Relaxed structures: I4/mmm In(110) on P63/mcm Hf5Si3(0001)

15 cells of In(110) on 3 of Hf5Si3(0001), with [3-35] along [1-100]; the film is strained by −0.3% and −3.1% in the plane and +3.9% along its normal. The learned potential PET-MAD placed the film on the substrate, for up to three pairs of terminations. DFT then relaxed up to 6 Å on each side of the interface, with the rest of the substrate held and the rest of the film rigid, and the same atoms of each slab alone.

The interface (Hf75In75Si45), relaxed in r2SCAN+rVV10:
195
Lattice="0 13.5893 0 -11.7687 -6.7946 0 0 0 38.4" pbc="T T F"
Hf -10.808 -5.135 7.541
Si -9.368 -2.638 7.473
Hf -6.888 -1.654 7.543
Hf -9.756 0.001 7.544
Si -4.793 0.001 7.474
Hf -1.911 0.001 7.544
Hf -6.885 1.66 7.541
Si -9.369 2.64 7.471
Si -1.523 2.64 7.471
Si -5.446 4.156 7.473
Hf -10.81 5.14 7.543
Hf -2.965 5.14 7.543
Si -8.716 6.795 7.474
Hf -5.833 6.796 7.544
Si -0.87 6.795 7.474
Hf -2.962 8.455 7.541
Si -5.446 9.435 7.471
Si -1.523 10.951 7.473
Hf -7.846 -4.529 8.594
Hf -3.925 -2.266 8.593
Hf -3.923 2.265 8.594
Hf -7.848 4.529 8.593
Hf -0.003 4.529 8.593
Hf 0 9.06 8.594
Si -10.233 -4.135 10.108
Si -6.309 -2.662 10.11
Si -10.92 0 10.109
Si -3.074 0 10.109
Si -6.31 2.66 10.108
Si -10.231 4.133 10.11
Si -2.386 4.133 10.11
Si -6.997 6.794 10.109
Si -2.387 9.455 10.108
Hf -8.839 -1.72 10.163
Hf -5.865 0.001 10.162
Hf -8.839 1.718 10.164
Hf -0.993 1.718 10.164
Hf -4.916 5.074 10.163
Hf -9.788 6.795 10.162
Hf -1.942 6.795 10.162
Hf -4.916 8.513 10.164
Hf -0.993 11.869 10.163
Hf -7.846 -4.531 11.467
Hf -3.924 -2.265 11.467
Hf -3.923 2.264 11.467
Hf -7.847 4.529 11.467
Hf -0.001 4.529 11.467
Hf 0 9.058 11.467
Hf -10.778 -5.079 12.853
Si -9.378 -2.654 12.853
Hf -6.855 -1.716 12.853
Hf -9.827 0 12.853
Si -4.782 0 12.853
Hf -1.981 0 12.853
Hf -6.855 1.716 12.853
Si -9.378 2.654 12.853
Si -1.532 2.654 12.853
Si -5.455 4.141 12.853
Hf -10.778 5.079 12.853
Hf -2.932 5.079 12.853
Si -8.705 6.795 12.853
Hf -5.904 6.795 12.853
Si -0.859 6.795 12.853
Hf -2.932 8.51 12.853
Si -5.455 9.448 12.853
Si -1.532 10.936 12.853
Hf -7.846 -4.53 14.217
Hf -3.923 -2.265 14.217
Hf -3.923 2.265 14.217
Hf -7.846 4.53 14.217
Hf 0 4.53 14.217
Hf 0 9.06 14.217
Si -10.221 -4.119 15.568
Si -6.299 -2.669 15.553
Hf -8.831 -1.704 15.581
Si -10.932 0.007 15.588
Hf -5.87 0.003 15.557
Si -3.081 -0.002 15.604
Hf -8.835 1.719 15.574
Hf -0.979 1.704 15.58
Si -6.304 2.673 15.588
Si -10.233 4.13 15.602
Si -2.383 4.123 15.584
Hf -4.909 5.084 15.594
Hf -9.793 6.801 15.574
Si -7.003 6.792 15.596
Hf -1.948 6.788 15.579
Hf -4.914 8.502 15.585
Si -2.39 9.451 15.554
Hf -0.99 11.882 15.585
Hf -7.836 -4.523 16.978
Hf -11.765 -2.27 16.986
Hf -3.923 2.263 17.002
Hf -7.85 4.535 17.005
Hf -0.05 9.091 16.984
Hf -3.887 11.299 16.972
Hf -6.865 -1.718 18.125
Hf -10.772 -5.061 18.163
Hf -9.809 -0.001 18.186
Si -4.747 -0.016 18.183
Hf -1.99 -0.001 18.244
Hf -6.894 1.678 18.181
Si -9.435 2.711 18.204
Hf -10.799 5.107 18.215
Hf -2.945 5.073 18.216
Si -8.635 6.818 18.234
Hf -5.877 6.78 18.23
Si -0.819 6.778 18.226
Hf -2.925 8.517 18.206
Si -9.392 -2.703 18.254
Si -1.556 2.711 18.261
Si -5.503 4.056 18.26
Si -5.476 9.485 18.255
Si -1.55 10.935 18.497
Hf -4.106 -2.207 19.77
Hf -11.668 -2.14 19.84
Hf -11.715 2.078 19.798
Hf -7.773 9.086 19.84
Hf -3.948 2.1 19.86
Hf -7.926 4.556 19.877
In -9.95 6.874 20.635
In -8.657 -1.632 20.718
In -6.1 -0.122 20.657
In -8.861 1.722 20.725
In -0.817 1.662 20.666
In -4.886 5.079 20.702
In -2.133 6.937 20.752
In -4.791 8.559 20.79
In -10.768 4.291 21.477
In -2.042 10.146 21.512
In -2.738 -0.268 21.629
In -2.311 4.11 21.571
In -10.052 -4.085 21.83
In -6.307 2.637 21.81
In -6.98 6.8 21.779
In -11.002 0.067 21.974
In -5.084 -2.405 22.622
In -8.601 4.542 23.449
In -7.293 9.159 23.552
In -7.821 -1.386 23.676
In -4.919 0.681 23.665
In -11.161 -2.264 23.752
In -0.183 9.175 23.795
In -8.486 1.473 23.866
In -2.045 2.185 23.907
In -0.951 12.476 23.873
In -5.638 4.96 23.965
In -2.639 5.902 23.95
In -10.016 7.291 24.001
In -3.486 8.96 24.032
In -8.698 -4.569 26.329
In -9.483 -1.398 26.329
In -6.345 -0.492 26.329
In -3.206 0.414 26.329
In -0.068 1.32 26.329
In -10.268 1.773 26.329
In -7.129 2.679 26.329
In -3.991 3.585 26.329
In -0.853 4.491 26.329
In -11.052 4.944 26.329
In -7.914 5.85 26.329
In -4.776 6.756 26.329
In -1.637 7.662 26.329
In -5.56 9.927 26.329
In -2.422 10.833 26.329
In -10.659 -3.444 28.713
In -7.521 -2.538 28.713
In -4.382 -1.632 28.713
In -11.444 -0.273 28.713
In -8.305 0.633 28.713
In -5.167 1.539 28.713
In -2.029 2.445 28.713
In -9.09 3.804 28.713
In -5.951 4.71 28.713
In -2.813 5.616 28.713
In -9.874 6.975 28.713
In -6.736 7.881 28.713
In -3.598 8.787 28.713
In -0.459 9.693 28.713
In -1.244 12.864 28.713
In -8.697 -4.57 31.116
In -9.481 -1.4 31.116
In -6.343 -0.494 31.116
In -3.204 0.412 31.116
In -0.066 1.318 31.116
In -10.266 1.771 31.116
In -7.127 2.677 31.116
In -3.989 3.583 31.116
In -0.851 4.489 31.116
In -11.05 4.942 31.116
In -7.912 5.848 31.116
In -4.774 6.754 31.116
In -1.635 7.66 31.116
In -5.558 9.925 31.116
In -2.42 10.831 31.116

The strained slab of I4/mmm In(110) alone (In75), relaxed in r2SCAN+rVV10:
75
Lattice="0 13.5893 0 -11.7687 -6.7946 0 0 0 23.04" pbc="T T F"
In -8.671 -4.639 6.669
In -9.459 -1.474 6.671
In -6.319 -0.565 6.671
In -3.181 0.34 6.672
In -0.041 1.245 6.671
In -10.243 1.697 6.67
In -7.109 2.607 6.67
In -3.969 3.51 6.67
In -0.828 4.414 6.672
In -11.025 4.869 6.671
In -7.886 5.781 6.667
In -4.745 6.681 6.668
In -1.609 7.585 6.67
In -5.529 9.854 6.669
In -2.394 10.76 6.671
In -7.492 -2.595 9.048
In -11.418 -0.331 9.05
In -8.28 0.574 9.048
In -5.144 1.485 9.049
In -2.004 2.388 9.049
In -9.064 3.748 9.049
In -5.928 4.656 9.048
In -2.788 5.558 9.05
In -9.845 6.918 9.048
In -6.707 7.827 9.046
In -3.57 8.729 9.048
In -0.433 9.635 9.049
In -1.216 12.808 9.05
In -10.632 -3.503 9.051
In -4.355 -1.686 9.051
In -8.657 -4.575 11.524
In -9.441 -1.404 11.524
In -6.303 -0.498 11.524
In -3.165 0.408 11.524
In -0.026 1.314 11.524
In -10.226 1.767 11.524
In -7.088 2.673 11.524
In -3.949 3.579 11.524
In -0.811 4.484 11.524
In -11.01 4.938 11.524
In -7.872 5.843 11.524
In -4.734 6.749 11.524
In -1.595 7.655 11.524
In -5.518 9.92 11.524
In -2.38 10.826 11.524
In -10.617 -3.45 13.908
In -7.479 -2.544 13.908
In -4.341 -1.638 13.908
In -11.402 -0.279 13.908
In -8.264 0.627 13.908
In -5.125 1.533 13.908
In -1.987 2.439 13.908
In -9.048 3.798 13.908
In -5.91 4.704 13.908
In -2.771 5.61 13.908
In -9.833 6.969 13.908
In -6.694 7.874 13.908
In -3.556 8.78 13.908
In -0.418 9.686 13.908
In -1.202 12.857 13.908
In -8.655 -4.577 16.311
In -9.439 -1.406 16.311
In -6.301 -0.5 16.311
In -3.163 0.406 16.311
In -0.024 1.312 16.311
In -10.224 1.765 16.311
In -7.086 2.671 16.311
In -3.947 3.577 16.311
In -0.809 4.483 16.311
In -11.008 4.936 16.311
In -7.87 5.842 16.311
In -4.732 6.748 16.311
In -1.594 7.654 16.311
In -5.516 9.919 16.311
In -2.378 10.825 16.311

The interface (Hf75In75Si45), relaxed in r2SCAN+rVV10:
195
Lattice="0 13.5893 0 -11.7687 -6.7946 0 0 0 38.4" pbc="T T F"
Hf -7.848 -4.519 7.013
Hf -3.925 2.276 7.013
Hf -0.002 9.07 7.013
Si -9.364 -2.714 8.32
Si -4.731 0.045 8.309
Si -9.438 2.673 8.313
Si -1.593 2.673 8.313
Si -5.441 4.081 8.32
Si -8.653 6.84 8.309
Si -0.808 6.84 8.309
Si -5.516 9.468 8.313
Si -1.518 10.876 8.32
Hf -10.805 -5.129 8.507
Hf -6.888 -1.657 8.508
Hf -9.764 0.002 8.509
Hf -1.918 0.002 8.509
Hf -6.882 1.666 8.507
Hf -10.811 5.138 8.508
Hf -2.965 5.138 8.508
Hf -5.841 6.796 8.509
Hf -2.959 8.46 8.507
Hf -3.927 -2.263 9.519
Hf -7.85 4.531 9.519
Hf -0.004 4.531 9.519
Hf -3.922 2.264 9.726
Hf -7.845 9.058 9.726
Hf 0.001 9.058 9.726
Si -10.254 -4.13 11.07
Si -6.296 -2.646 11.07
Hf -8.84 -1.729 11.074
Si -10.912 -0.02 11.071
Hf -5.857 0.004 11.076
Si -3.067 -0.02 11.071
Hf -8.846 1.721 11.076
Hf -1 1.721 11.076
Si -6.331 2.664 11.07
Si -10.219 4.148 11.07
Si -2.373 4.148 11.07
Hf -4.917 5.066 11.074
Hf -9.78 6.799 11.076
Si -6.989 6.774 11.071
Hf -1.934 6.799 11.076
Hf -4.923 8.516 11.076
Si -2.408 9.459 11.07
Hf -0.994 11.861 11.074
Hf -7.846 -4.531 12.436
Hf -3.925 -2.265 12.416
Hf -3.923 2.263 12.436
Hf -7.848 4.529 12.416
Hf -0.002 4.529 12.416
Hf -0.001 9.058 12.436
Hf -10.778 -5.079 13.801
Si -9.378 -2.654 13.801
Hf -6.855 -1.716 13.801
Hf -9.827 0 13.801
Si -4.782 0 13.801
Hf -1.981 0 13.801
Hf -6.855 1.716 13.801
Si -9.378 2.654 13.801
Si -1.532 2.654 13.801
Si -5.455 4.141 13.801
Hf -10.778 5.079 13.801
Hf -2.932 5.079 13.801
Si -8.705 6.795 13.801
Hf -5.904 6.795 13.801
Si -0.859 6.795 13.801
Hf -2.932 8.51 13.801
Si -5.455 9.448 13.801
Si -1.532 10.936 13.801
Hf -7.851 -4.533 15.173
Hf -11.764 -2.265 15.194
Hf -11.766 2.27 15.175
Hf -3.922 2.27 15.164
Hf -7.851 4.53 15.193
Hf -3.913 11.322 15.183
Si -6.3 -2.659 16.507
Hf -8.823 -1.7 16.513
Si -10.924 -0.012 16.531
Hf -5.863 0.009 16.523
Si -3.085 -0.005 16.533
Hf -8.829 1.705 16.521
Hf -0.988 1.714 16.521
Si -6.31 2.683 16.54
Si -2.366 4.137 16.531
Hf -4.904 5.086 16.496
Hf -9.797 6.807 16.519
Si -7.01 6.786 16.535
Hf -1.947 6.806 16.516
Hf -4.912 8.516 16.54
Hf -0.973 11.893 16.504
Si -10.228 -4.102 16.559
Si -10.208 4.127 16.578
Si -2.378 9.479 16.576
Hf -11.755 2.246 17.941
Hf -3.915 2.292 17.922
Hf -7.828 9.065 17.949
Hf -3.948 11.303 18.027
Hf -7.826 4.528 18.093
Hf -0.007 4.549 18.101
Hf -10.798 -5.106 19.13
Hf -6.835 -1.7 19.135
Hf -1.972 -0.006 19.129
Si -4.71 0.065 19.142
Hf -2.951 5.093 19.108
Hf -5.896 6.808 19.111
Si -1.52 10.876 19.101
Si -9.352 -2.689 19.16
Hf -9.819 0.018 19.155
Hf -6.856 1.69 19.15
Si -9.417 2.689 19.194
Si -1.578 2.675 19.209
Si -5.413 4.113 19.223
Hf -10.793 5.087 19.206
Si -8.664 6.824 19.198
Hf -2.931 8.524 19.221
Si -0.861 6.847 19.264
Si -5.524 9.431 19.328
Hf -11.74 2.296 20.819
Hf -3.949 2.298 20.829
Hf -7.933 -4.516 20.858
In -4.072 -2.255 20.984
In -3.998 6.624 21.428
In -10.811 -3.409 21.62
In -8.312 -1.586 21.724
In -5.826 0.072 21.738
In -8.846 1.408 21.703
In -6.659 3.454 21.659
In -10.086 7.036 21.703
In -1.094 11.918 21.662
In -11.512 -0.574 21.756
In -1.219 1.316 21.754
In -6.982 6.355 21.881
In -2.13 4.398 22.016
In -9.831 4.207 22.115
In -2.552 8.977 22.367
In -5.598 9.307 22.802
In -3.548 0.727 23.692
In -4.553 3.605 23.83
In -0.206 9.94 24.027
In -8.341 7.988 24.089
In -3.152 11.421 24.076
In -4.923 6.57 24.231
In -1.588 6.565 24.243
In -9.489 -2.731 24.26
In -6.411 -1.727 24.372
In -10.161 0.435 24.372
In -7.089 1.491 24.363
In -0.843 3.116 24.422
In -7.972 4.688 24.388
In -11.735 6.643 24.353
In -10.658 -4.732 26.69
In -7.52 -3.826 26.69
In -11.443 -1.561 26.69
In -8.305 -0.655 26.69
In -5.166 0.251 26.69
In -2.028 1.157 26.69
In -9.089 2.516 26.69
In -5.951 3.422 26.69
In -2.812 4.328 26.69
In -9.874 5.687 26.69
In -6.735 6.593 26.69
In -3.597 7.499 26.69
In -0.459 8.405 26.69
In -4.382 10.669 26.69
In -1.243 11.575 26.69
In -9.48 -2.701 29.074
In -6.342 -1.795 29.074
In -3.204 -0.889 29.074
In -0.066 0.017 29.074
In -10.265 0.47 29.074
In -7.127 1.376 29.074
In -3.989 2.282 29.074
In -0.85 3.188 29.074
In -11.05 3.641 29.074
In -7.911 4.547 29.074
In -4.773 5.453 29.074
In -1.635 6.359 29.074
In -8.696 7.718 29.074
In -5.558 8.624 29.074
In -2.419 9.53 29.074
In -10.656 -4.734 31.477
In -7.518 -3.828 31.477
In -11.441 -1.563 31.477
In -8.303 -0.657 31.477
In -5.164 0.249 31.477
In -2.026 1.155 31.477
In -9.087 2.514 31.477
In -5.949 3.42 31.477
In -2.811 4.326 31.477
In -9.872 5.685 31.477
In -6.734 6.591 31.477
In -3.595 7.497 31.477
In -0.457 8.403 31.477
In -4.38 10.668 31.477
In -1.242 11.574 31.477

The interface (Hf75In75Si45), relaxed in r2SCAN+rVV10:
195
Lattice="0 13.5893 0 -11.7687 -6.7946 0 0 0 38.4" pbc="T T F"
Hf -7.843 -4.52 7.071
Hf -3.93 -2.26 7.071
Hf -11.766 2.274 7.071
Hf -3.92 2.274 7.071
Hf -7.853 4.535 7.071
Hf -0.007 4.535 7.071
Si -9.402 -2.691 8.39
Si -4.733 0.004 8.387
Si -9.398 2.695 8.391
Si -1.552 2.695 8.391
Si -5.479 4.103 8.39
Si -8.656 6.798 8.387
Si -0.81 6.798 8.387
Si -5.475 9.489 8.391
Si -1.556 10.898 8.39
Hf -10.787 -5.098 8.605
Hf -6.867 -1.69 8.604
Hf -9.805 0.003 8.607
Hf -1.959 0.003 8.607
Hf -6.864 1.697 8.605
Hf -10.79 5.105 8.604
Hf -2.944 5.105 8.604
Hf -5.882 6.797 8.607
Hf -2.941 8.491 8.605
Hf -3.924 -2.264 9.793
Hf -11.767 2.264 9.793
Hf -3.921 2.264 9.793
Hf -7.847 4.53 9.793
Hf -0.001 4.53 9.793
Hf -7.844 9.058 9.793
Si -10.237 -4.142 11.208
Si -6.313 -2.653 11.212
Hf -8.841 -1.724 11.204
Si -10.907 -0.001 11.212
Hf -5.858 0 11.205
Si -3.062 -0.001 11.212
Hf -8.841 1.722 11.205
Hf -0.995 1.722 11.205
Si -6.314 2.652 11.208
Si -10.236 4.141 11.212
Si -2.39 4.141 11.212
Hf -4.918 5.07 11.204
Hf -9.78 6.795 11.205
Si -6.984 6.794 11.212
Hf -1.935 6.795 11.205
Hf -4.918 8.517 11.205
Si -2.391 9.447 11.208
Hf -0.995 11.865 11.204
Hf -7.846 -4.53 12.566
Hf -3.923 -2.265 12.566
Hf -3.923 2.265 12.566
Hf -7.846 4.53 12.566
Hf 0 4.53 12.566
Hf 0 9.06 12.566
Hf -10.778 -5.079 13.93
Si -9.378 -2.654 13.93
Hf -6.855 -1.716 13.93
Hf -9.827 0 13.93
Si -4.782 0 13.93
Hf -1.981 0 13.93
Hf -6.855 1.716 13.93
Si -9.378 2.654 13.93
Si -1.532 2.654 13.93
Si -5.455 4.141 13.93
Hf -10.778 5.079 13.93
Hf -2.932 5.079 13.93
Si -8.705 6.795 13.93
Hf -5.904 6.795 13.93
Si -0.859 6.795 13.93
Hf -2.932 8.51 13.93
Si -5.455 9.448 13.93
Si -1.532 10.936 13.93
Hf -7.838 -4.525 15.326
Hf -3.928 -2.266 15.319
Hf -11.767 2.26 15.319
Hf -3.927 2.261 15.328
Hf -7.847 4.524 15.328
Hf 0 4.54 15.327
Hf -5.869 -0.016 16.632
Hf -8.848 1.703 16.63
Hf -0.981 1.707 16.627
Hf -9.8 6.799 16.627
Hf -1.969 6.797 16.607
Hf -4.898 8.488 16.607
Hf -0.972 11.905 16.63
Si -10.218 -4.108 16.673
Si -6.298 -2.684 16.723
Hf -8.813 -1.675 16.658
Si -10.945 -0.001 16.726
Si -3.087 0.009 16.691
Si -6.312 2.658 16.678
Si -10.218 4.125 16.692
Si -2.386 4.109 16.696
Hf -4.922 5.064 16.665
Si -7.017 6.783 16.696
Si -2.372 9.482 16.683
Hf -0.005 9.083 18.145
Hf -3.903 11.333 18.145
Hf -7.858 -4.531 18.178
Hf -11.764 -2.277 18.182
Hf -3.946 2.273 18.207
Hf -7.827 4.515 18.206
Si -0.908 6.8 19.146
Si -5.426 9.405 19.149
Si -1.545 2.672 19.246
Si -8.683 6.793 19.245
Si -1.525 10.951 19.218
Hf -10.816 -5.145 19.27
Si -9.37 -2.642 19.304
Si -4.796 -0.016 19.283
Hf -1.974 -0.002 19.344
Hf -6.902 1.638 19.283
Si -9.386 2.634 19.275
Hf -10.785 5.087 19.343
Hf -2.98 5.113 19.287
Hf -5.854 6.769 19.292
Hf -2.928 8.52 19.347
Hf -6.829 -1.777 19.43
Hf -9.894 -0.008 19.435
Si -5.476 4.104 19.41
In -0.194 8.775 21.133
In -4.087 11.014 21.135
In -0.585 5.1 21.37
In -7.101 8.854 21.353
In -7.839 0.003 21.664
In -3.864 6.884 21.719
In -0.924 1.576 21.81
In -9.945 6.78 21.811
In -9.943 -3.582 21.893
In -3.831 0.484 21.913
In -9.426 3.713 21.902
In -0.954 11.942 21.948
In -3.428 3.784 21.971
In -6.774 5.753 21.996
In -6.341 2.633 22.146
In -6.474 -2.218 22.937
In -10.452 0.097 22.93
In -2.53 9.219 22.948
In -3.516 -1.58 24.19
In -11.383 2.972 24.189
In -1.459 6.492 24.229
In -5.431 8.771 24.228
In -0.917 3.203 24.32
In -8.559 7.62 24.323
In -4.098 2.121 24.445
In -7.901 4.324 24.447
In -4.679 5.484 24.394
In -9.331 -2.551 24.491
In -7.322 0.933 24.467
In -0.094 13.453 24.466
In -10.681 -4.886 26.693
In -7.543 -3.98 26.693
In -11.466 -1.716 26.693
In -8.328 -0.809 26.693
In -5.189 0.096 26.693
In -2.051 1.002 26.693
In -9.112 2.361 26.693
In -5.974 3.267 26.693
In -2.836 4.173 26.693
In -9.897 5.532 26.693
In -6.759 6.438 26.693
In -3.62 7.344 26.693
In -0.482 8.25 26.693
In -4.405 10.515 26.693
In -1.266 11.421 26.693
In -9.504 -2.855 29.078
In -6.365 -1.949 29.078
In -3.227 -1.043 29.078
In -10.288 0.316 29.078
In -7.15 1.221 29.078
In -4.012 2.127 29.078
In -0.873 3.033 29.078
In -11.073 3.486 29.078
In -7.934 4.392 29.078
In -4.796 5.298 29.078
In -1.658 6.204 29.078
In -8.719 7.563 29.078
In -5.581 8.469 29.078
In -2.442 9.375 29.078
In -0.089 13.452 29.078
In -10.68 -4.888 31.48
In -7.541 -3.982 31.48
In -11.464 -1.717 31.48
In -8.326 -0.811 31.48
In -5.188 0.095 31.48
In -2.049 1.001 31.48
In -9.11 2.36 31.48
In -5.972 3.266 31.48
In -2.834 4.171 31.48
In -9.895 5.531 31.48
In -6.757 6.436 31.48
In -3.618 7.342 31.48
In -0.48 8.248 31.48
In -4.403 10.513 31.48
In -1.265 11.419 31.48
